Relaxed structures: In0.875Al0.125P0.75Sb0.25/InAs on InAs(110)

Each layer is strained to the substrate's lattice, and an alloy is one quasirandom cell.

Bulk In0.875Al0.125P0.75Sb0.25, strained in its (110) plane (2 Al, 14 In, 12 P and 4 Sb atoms), relaxed in r2SCAN+rVV10:
32
Lattice="8.6069 0 0 0 12.172 0 0 0 8.3829" pbc="T T T"
P 6.418 10.538 0.993
P 6.431 4.594 1.128
In 4.337 6.138 1.073
P 2.167 10.618 1.097
In 8.562 11.98 1.136
P 2.2 4.613 1.172
In 0 6.025 1.168
In 4.33 12.027 1.164
P 8.571 1.443 3.115
In 2.187 2.828 3.076
P 4.323 7.67 3.123
P 8.588 7.69 3.117
In 6.436 9.113 3.129
P 4.342 1.364 3.223
In 6.419 2.951 3.15
In 2.17 9.084 3.152
In 8.457 6.136 5.108
Al 4.316 12.03 5.086
In 8.59 12.028 5.139
Sb 2.178 4.641 5.192
P 6.416 4.613 5.153
In 4.443 6.262 5.24
P 2.273 10.706 5.161
P 6.325 10.624 5.266
Sb 4.33 1.419 7.249
In 6.425 3.256 7.323
Sb 8.504 7.769 7.346
In 2.303 9.243 7.303
Al 6.297 9.28 7.328
Sb 8.579 1.519 7.356
P 4.434 7.748 7.367
In 2.184 3.145 7.494

A superlattice of the two layers (4 Al, 32 As, 60 In, 24 P and 8 Sb atoms), relaxed in r2SCAN:
128
Lattice="8.6069 0 0 0 12.172 0 0 0 33.9797" pbc="T T T"
P 6.459 10.647 1.044
In 8.598 12.089 1.033
P 2.156 4.499 1.08
P 6.453 4.518 1.113
In 0.005 5.981 1.096
In 4.303 5.975 1.116
P 2.146 10.644 1.055
In 4.31 12.072 1.058
In 2.179 2.809 3.044
P 8.584 7.689 3.023
P 8.574 1.444 3.087
P 4.328 7.657 3.067
In 2.171 9.089 3.104
In 6.436 9.133 3.111
P 4.337 1.35 3.173
In 6.425 2.936 3.152
In 8.459 6.149 5.036
Al 4.313 12.018 5.037
P 6.416 4.626 5.124
Sb 2.184 4.656 5.132
P 2.276 10.692 5.124
In 8.592 12.011 5.091
In 4.447 6.282 5.206
P 6.319 10.618 5.251
Sb 4.329 1.424 7.192
Sb 8.581 1.521 7.301
In 6.425 3.259 7.283
P 4.435 7.752 7.338
Sb 8.501 7.77 7.29
In 2.304 9.238 7.268
Al 6.295 9.283 7.303
In 2.185 3.154 7.438
P 6.42 10.55 9.338
In 4.336 6.136 9.418
P 2.167 10.627 9.433
P 2.198 4.614 9.506
P 6.432 4.598 9.465
In 0 6.03 9.5
In 4.329 12.039 9.497
In 8.566 11.992 9.475
In 2.182 2.841 11.425
P 8.572 1.451 11.462
In 6.423 2.958 11.482
P 4.32 7.674 11.461
P 8.59 7.688 11.462
In 2.167 9.091 11.483
In 6.438 9.113 11.461
P 4.34 1.379 11.557
Al 4.314 12.038 13.411
P 6.419 4.623 13.476
In 8.462 6.14 13.466
P 2.273 10.725 13.48
In 8.593 12.042 13.493
Sb 2.177 4.637 13.56
In 4.441 6.26 13.573
P 6.324 10.647 13.576
Sb 4.338 1.404 15.591
In 6.419 3.244 15.624
In 2.312 9.259 15.609
Al 6.29 9.306 15.615
Sb 8.57 1.511 15.733
P 4.439 7.786 15.669
Sb 8.501 7.82 15.68
In 2.189 3.112 15.852
In 4.341 6.257 17.789
As 6.412 10.529 17.784
As 6.428 4.639 17.853
As 2.201 4.689 17.932
In 8.598 6.131 17.915
As 2.174 10.622 17.883
In 4.33 12.123 17.963
In 8.563 12.051 17.96
As 4.306 1.537 20.049
As 8.604 1.527 20.023
In 2.159 3.067 20.026
In 6.45 3.06 19.991
As 4.3 7.614 20.044
In 2.151 9.121 20.041
In 6.453 9.107 20.009
As 0.002 7.606 20.087
In 4.306 0.008 22.196
In 8.605 0.024 22.192
As 2.147 4.55 22.203
As 6.458 4.551 22.174
In 4.303 6.065 22.176
In 8.605 6.074 22.217
As 2.147 10.666 22.182
As 6.46 10.661 22.151
In 6.453 3.042 24.34
As 4.304 7.604 24.321
In 2.153 9.132 24.331
In 6.453 9.134 24.312
As 4.305 1.517 24.353
As 8.605 1.523 24.353
In 2.153 3.036 24.355
As 8.606 7.611 24.351
As 2.153 4.565 26.498
As 6.453 4.562 26.496
In 4.305 6.09 26.484
In 8.605 6.084 26.496
As 2.152 10.643 26.494
As 6.453 10.639 26.482
In 4.305 12.163 26.499
In 8.604 12.161 26.491
As 8.605 1.512 28.639
In 2.154 3.032 28.642
As 4.304 7.605 28.642
As 8.606 7.608 28.642
In 6.454 9.128 28.646
As 4.305 1.508 28.652
In 6.453 3.036 28.652
In 2.153 9.127 28.651
As 2.153 4.562 30.783
As 6.454 4.555 30.811
In 4.305 6.085 30.795
In 8.605 6.083 30.783
As 2.152 10.635 30.814
As 6.455 10.628 30.817
In 4.307 12.164 30.809
In 8.605 12.164 30.789
As 0.003 1.522 32.928
In 2.152 3.062 32.944
As 4.301 1.52 32.958
In 6.455 3.052 32.983
As 0.005 7.562 32.955
As 4.299 7.569 32.975
In 2.149 9.115 32.977
In 6.459 9.098 32.979
